Relaxed point defects in PrEu2O3 (P-3m1)

Each is one defect in a periodic cell, named by the atoms that it adds and removes. Nearby atoms may have rearranged, and its site needn't be the most stable one. Unless it was free, the lattice is the bulk crystal's, which may come from another functional.

One O vacancy (Eu18O26Pr9, net moment 124.5 μB), relaxed in r2SCAN:
53
Lattice="10.6948 0 0 -5.3474 9.262 0 21.3896 12.3493 8.7906" pbc="T T T"
Pr 1.774 3.082 0.012
Pr 8.921 3.082 0.012
Pr 0 6.128 0.019
Pr -1.823 9.285 0.019
Pr 1.823 9.285 0.019
Pr 5.347 9.272 0.012
O 3.575 4.122 1.482
O 7.12 4.122 1.482
O 10.695 4.094 1.542
O 1.793 7.198 1.515
O 5.347 7.193 1.482
O 8.902 7.198 1.515
O 0 10.304 1.515
O 3.585 10.302 1.542
O 7.11 10.302 1.542
Eu 8.905 5.146 2.937
Eu 12.485 5.146 2.937
Eu 16.042 5.146 2.943
Eu 7.127 8.226 2.937
Eu 10.695 8.233 2.917
Eu 14.263 8.226 2.937
Eu 8.916 11.326 2.937
Eu 12.473 11.326 2.937
Eu 5.347 11.32 2.972
O 10.695 6.179 4.385
O 16.042 9.242 4.392
O 8.916 9.26 4.385
O 12.474 9.26 4.385
O 7.147 12.359 4.392
O 10.695 12.352 4.397
O 14.242 12.359 4.392
O 8.914 15.436 4.397
O 12.475 15.436 4.397
Eu 14.225 10.271 5.81
Eu 17.86 10.271 5.81
Eu 21.39 10.29 5.843
Eu 16.042 13.419 5.81
Eu 14.261 16.466 5.843
Eu 17.824 16.466 5.843
Eu 12.48 13.377 5.855
Eu 19.604 13.377 5.855
Eu 10.695 16.469 5.855
O 19.634 11.321 7.285
O 23.145 11.321 7.285
O 17.839 14.431 7.285
O 21.39 14.408 7.298
O 24.94 14.431 7.285
O 16.042 17.495 7.309
O 19.594 17.471 7.285
O 23.185 17.471 7.285
Pr 26.737 15.409 8.78
Pr 17.849 18.538 8.78
Pr 24.93 18.538 8.78
